Relaxed crystal structures

TaNiPd (P4/nmm), relaxed in OFR2:
{"group": "P4/nmm", "origin": 2, "cell": {"a": 3.236, "c": 8.156}, "sites": [["Ta", "2c", 0.25, 0.25, 0.2314], ["Ni", "2c", 0.25, 0.25, 0.9232], ["Pd", "2c", 0.25, 0.25, 0.5968]]}

Ni2Pd3Be3 (P4/mmm), relaxed in r2SCAN:
{"group": "P4/mmm", "cell": {"a": 2.687, "c": 12.052}, "sites": [["Be", "1a", 0, 0, 0], ["Ni", "2h", 0.5, 0.5, 0.1036], ["Be", "2g", 0, 0, 0.2095], ["Pd", "2h", 0.5, 0.5, 0.3253], ["Pd", "1b", 0, 0, 0.5]]}

Ta2Ni3Pd3 (P4mm), relaxed in r2SCAN:
{"group": "P4mm", "cell": {"a": 3.779, "c": 7.649}, "sites": [["Ta", "1a", 0, 0, 0], ["Ni", "1b", 0.5, 0.5, 0.0058], ["Ni", "2c", 0.5, 0, 0.2295], ["Ta", "1b", 0.5, 0.5, 0.4729], ["Pd", "1a", 0, 0, 0.4666], ["Pd", "2c", 0.5, 0, 0.7422]]}

TiNiPd (P4/nmm), relaxed in r2SCAN:
{"group": "P4/nmm", "origin": 2, "cell": {"a": 3.122, "c": 8.471}, "sites": [["Ti", "2c", 0.25, 0.25, 0.2232], ["Ni", "2c", 0.25, 0.25, 0.9244], ["Pd", "2c", 0.25, 0.25, 0.6071]]}

MoNiPd (Pmmn), relaxed in r2SCAN:
{"group": "Pmmn", "origin": 2, "cell": {"a": 2.683, "b": 3.79, "c": 7.957}, "sites": [["Mo", "2a", 0.25, 0.25, 0.2315], ["Ni", "2a", 0.25, 0.25, 0.9259], ["Pd", "2a", 0.25, 0.25, 0.5941]]}

WMo2Ni3Pd3 (Pmmn), relaxed in r2SCAN:
{"group": "Pmmn", "origin": 2, "cell": {"a": 8.071, "b": 3.783, "c": 7.961}, "sites": [["W", "2a", 0.25, 0.25, 0.2323], ["Mo", "4f", 0.5849, 0.25, 0.2315], ["Ni", "2a", 0.25, 0.25, 0.9262], ["Ni", "4f", 0.5851, 0.25, 0.9254], ["Pd", "2a", 0.25, 0.25, 0.5932], ["Pd", "4f", 0.5838, 0.25, 0.5944]]}

WMo2Ni3Pd3 (Pmmn), relaxed in r2SCAN:
{"group": "Pmmn", "origin": 2, "cell": {"a": 2.686, "b": 3.789, "c": 23.873}, "sites": [["Ni", "2a", 0.25, 0.25, 0.0255], ["W", "2a", 0.25, 0.25, 0.9219], ["Ni", "2a", 0.25, 0.25, 0.1311], ["Ni", "2a", 0.25, 0.25, 0.8186], ["Mo", "2a", 0.25, 0.25, 0.2334], ["Pd", "2a", 0.25, 0.25, 0.7081], ["Pd", "2a", 0.25, 0.25, 0.3537], ["Mo", "2a", 0.25, 0.25, 0.5886], ["Pd", "2a", 0.25, 0.25, 0.4697]]}

WMo2Ni3Pd3 (Ama2), relaxed in r2SCAN:
{"group": "Ama2", "cell": {"a": 12.981, "b": 4.638, "c": 8.076}, "sites": [["W", "4b", 0.25, 0.1854, 0], ["Ni", "4b", 0.25, 0.1701, 0.343], ["Pd", "4b", 0.25, 0.182, 0.6784], ["Mo", "8c", 0.0824, 0.8183, 0.0001], ["Ni", "8c", 0.084, 0.8348, 0.3431], ["Pd", "8c", 0.0836, 0.8226, 0.6788]]}

WMo2Ni3Pd3 (Pbcm), relaxed in r2SCAN:
{"group": "Pbcm", "cell": {"a": 8.011, "b": 4.657, "c": 13.041}, "sites": [["W", "4d", 0.2321, 0.9334, 0.25], ["Ni", "4d", 0.073, 0.4164, 0.25], ["Pd", "4d", 0.4077, 0.431, 0.25], ["Mo", "8e", 0.2317, 0.5698, 0.0824], ["Ni", "8e", 0.073, 0.0878, 0.0841], ["Pd", "8e", 0.4083, 0.0737, 0.0837]]}
